Relaxed surfaces of Ir3Sn2Bi (P-62m)

Miller indices refer to the conventional cell with roughly a = 5.7 Å, c = 8.6 Å. A slab's termination, or an adsorbate's site, needn't be the most stable one. Unless it was free, the lattice is the bulk crystal's, which may come from another functional.

A (0001) slab (8 Bi, 24 Ir and 16 Sn atoms), relaxed in r2SCAN:
48
Lattice="5.7157 0 0 0 9.9 0 0 0 31.6303" pbc="T T F"
Sn 5.702 6.501 7.287
Sn 2.844 8.349 7.287
Bi 0.011 0.198 8.869
Bi 2.869 4.752 8.869
Ir 2.642 0.031 9.436
Ir 5.5 4.919 9.436
Ir 1.653 7.126 9.377
Ir 4.511 7.724 9.377
Ir 4.288 2.358 9.53
Ir 1.43 2.592 9.53
Sn 0.013 6.591 11.485
Sn 2.871 8.259 11.485
Sn 2.824 1.659 11.564
Sn 5.682 3.29 11.564
Ir 1.544 7.241 13.645
Ir 4.402 7.609 13.645
Ir 2.653 0.002 13.664
Ir 4.384 2.292 13.712
Ir 1.526 2.658 13.712
Ir 5.511 4.948 13.664
Bi 0.003 0 14.209
Bi 2.861 4.95 14.209
Sn 2.857 1.643 15.848
Sn 5.715 3.307 15.848
Sn 5.715 6.593 15.782
Sn 2.857 8.257 15.782
Bi 0.003 0 17.421
Bi 2.861 4.95 17.421
Ir 1.526 7.242 17.918
Ir 4.384 7.608 17.918
Ir 4.402 2.291 17.985
Ir 1.544 2.659 17.985
Ir 5.511 4.952 17.966
Ir 2.653 9.898 17.966
Sn 2.871 1.641 20.145
Sn 0.013 3.309 20.145
Sn 5.682 6.609 20.066
Sn 2.824 8.24 20.066
Ir 1.43 7.308 22.1
Ir 4.288 7.542 22.1
Ir 5.5 4.981 22.194
Ir 2.642 9.869 22.194
Ir 4.511 2.176 22.254
Ir 1.653 2.774 22.254
Bi 2.869 5.148 22.761
Bi 0.011 9.702 22.761
Sn 2.844 1.551 24.343
Sn 5.702 3.399 24.343

A (0001) slab (4 Bi, 12 Ir and 8 Sn atoms), relaxed in r2SCAN with the first 12 atoms held:
24
Lattice="5.7157 0 0 -2.8579 4.95 0 0 0 30.0262" pbc="T T F"
Sn 2.858 1.65 11.523
Sn 0 3.3 11.523
Ir 2.654 0 13.669
Ir -1.327 2.298 13.669
Ir 1.531 2.652 13.669
Bi 0 0 14.211
Sn 2.858 1.65 15.815
Sn 0 3.3 15.815
Bi 0 0 17.419
Ir 2.654 0 17.961
Ir -1.327 2.298 17.961
Ir 1.531 2.652 17.961
Sn 2.858 1.65 7.18
Sn 0 3.3 7.18
Bi 0 0 8.811
Ir 2.623 0 9.406
Ir -1.311 2.272 9.406
Ir 1.546 2.678 9.406
Sn 2.858 1.65 20.132
Sn 0 3.3 20.132
Ir 2.679 0 22.143
Ir -1.34 2.32 22.143
Ir 1.518 2.63 22.143
Bi 0 0 22.752

A (10-11) slab (6 Bi, 18 Ir and 12 Sn atoms), relaxed in r2SCAN:
36
Lattice="5.7157 0 0 2.8579 9.9099 0 0 0 25.8953" pbc="T T F"
Sn 2.867 8.489 7.094
Ir 2.753 5.817 7.695
Bi 5.68 5.987 7.695
Ir 4.164 0.649 7.83
Sn 2.86 3.009 7.767
Ir 1.559 0.578 7.939
Sn 5.719 2.141 9.315
Bi 5.716 8.679 9.409
Ir 4.385 4.46 9.544
Ir 1.543 4.316 9.817
Ir 8.372 9.288 9.782
Sn 2.863 6.653 10.13
Sn 5.73 5.791 11.527
Ir 4.416 8.135 11.739
Ir 5.533 3.113 11.819
Bi 2.869 3.566 12.087
Ir 7.259 7.972 12.074
Sn 5.734 0.424 12.23
Sn 5.734 9.506 13.665
Ir 1.544 1.958 13.82
Bi 2.868 6.365 13.809
Ir 5.532 6.817 14.077
Ir 4.416 1.795 14.157
Sn 5.731 4.139 14.368
Sn 2.862 3.276 15.766
Ir 2.657 0.641 16.113
Ir 7.258 5.615 16.079
Ir 4.384 5.469 16.351
Bi 5.718 1.251 16.485
Sn 5.719 7.789 16.581
Ir 7.275 9.353 17.953
Sn 2.856 6.92 18.13
Ir 4.164 9.279 18.067
Bi 5.679 3.943 18.199
Ir 2.752 4.113 18.2
Sn 2.867 1.441 18.801

A (10-12) slab (8 Bi, 24 Ir and 16 Sn atoms), relaxed in r2SCAN:
48
Lattice="5.7157 0 0 0 13.104 0 0 0 27.4314" pbc="T T F"
Ir 2.788 4.469 7.523
Bi 5.697 4.454 7.456
Sn 0.033 0.611 7.702
Sn 2.882 7.138 7.692
Ir 4.304 2.558 8.793
Ir 1.588 2.385 8.958
Ir 1.309 8.806 9.089
Ir 4.396 8.718 9.191
Sn 5.701 11.019 9.758
Bi 0.001 6.518 9.959
Sn 2.865 4.476 10.051
Ir 5.529 0.491 10.423
Ir 2.65 7.056 10.553
Bi 2.863 0.854 10.807
Sn 0.011 3.12 10.998
Sn 2.843 9.8 10.983
Ir 1.512 11.898 11.938
Ir 4.422 5.282 12.019
Ir 4.416 11.633 12.176
Ir 1.528 5.004 12.277
Sn 0.001 0.665 13.189
Sn 2.873 7.174 13.171
Bi 2.862 2.921 13.356
Ir 2.655 9.855 13.675
Ir 5.513 3.279 13.757
Bi 0.004 10.213 14.075
Sn 2.859 12.469 14.243
Sn 0.016 5.96 14.26
Ir 4.386 8.13 15.154
Ir 1.558 1.501 15.255
Ir 1.564 7.852 15.413
Ir 4.37 1.237 15.493
Sn 5.701 3.334 16.449
Sn 2.869 10.014 16.434
Bi 0.005 12.28 16.624
Ir 5.507 6.078 16.879
Ir 2.671 12.643 17.008
Sn 0.007 8.658 17.381
Bi 2.859 6.616 17.473
Sn 2.843 2.115 17.674
Ir 1.538 4.416 18.241
Ir 4.167 4.328 18.343
Ir 4.446 10.749 18.474
Ir 1.446 10.576 18.639
Sn 0.024 5.996 19.74
Sn 2.891 12.523 19.73
Ir 5.646 8.665 19.908
Bi 2.839 8.68 19.976

A (10-10) slab (6 Bi, 18 Ir and 12 Sn atoms), relaxed in r2SCAN with the first 12 atoms held:
36
Lattice="5.7157 0 0 0 8.5851 0 0 0 27.6599" pbc="T T F"
Sn 0 0 12.18
Sn 0 4.293 12.18
Ir 1.531 2.146 12.828
Ir 1.531 6.439 12.828
Ir 4.389 2.146 13.182
Ir 4.389 6.439 13.182
Sn 2.858 0 13.83
Sn 2.858 4.293 13.83
Bi 0 1.604 15.48
Ir 2.654 2.146 15.48
Ir 2.654 6.439 15.48
Bi 0 6.981 15.48
Sn 2.835 0 7.243
Sn 2.827 4.293 7.511
Ir 4.215 2.141 8.127
Ir 4.215 6.445 8.127
Ir 1.491 2.131 8.262
Ir 1.491 6.454 8.262
Sn 5.695 0 8.657
Sn 5.69 4.293 8.816
Ir 5.564 2.129 10.519
Ir 5.564 6.456 10.519
Bi 2.88 1.572 10.571
Bi 2.88 7.013 10.571
Sn 2.841 4.293 17.14
Sn 2.869 0 17.183
Ir 4.386 2.168 17.746
Ir 4.386 6.417 17.746
Ir 1.566 2.129 18.156
Ir 1.566 6.456 18.156
Sn 5.703 0 18.821
Sn 0.029 4.293 18.857
Ir 5.354 2.109 20.276
Ir 5.354 6.476 20.276
Bi 2.692 1.692 20.615
Bi 2.692 6.893 20.615
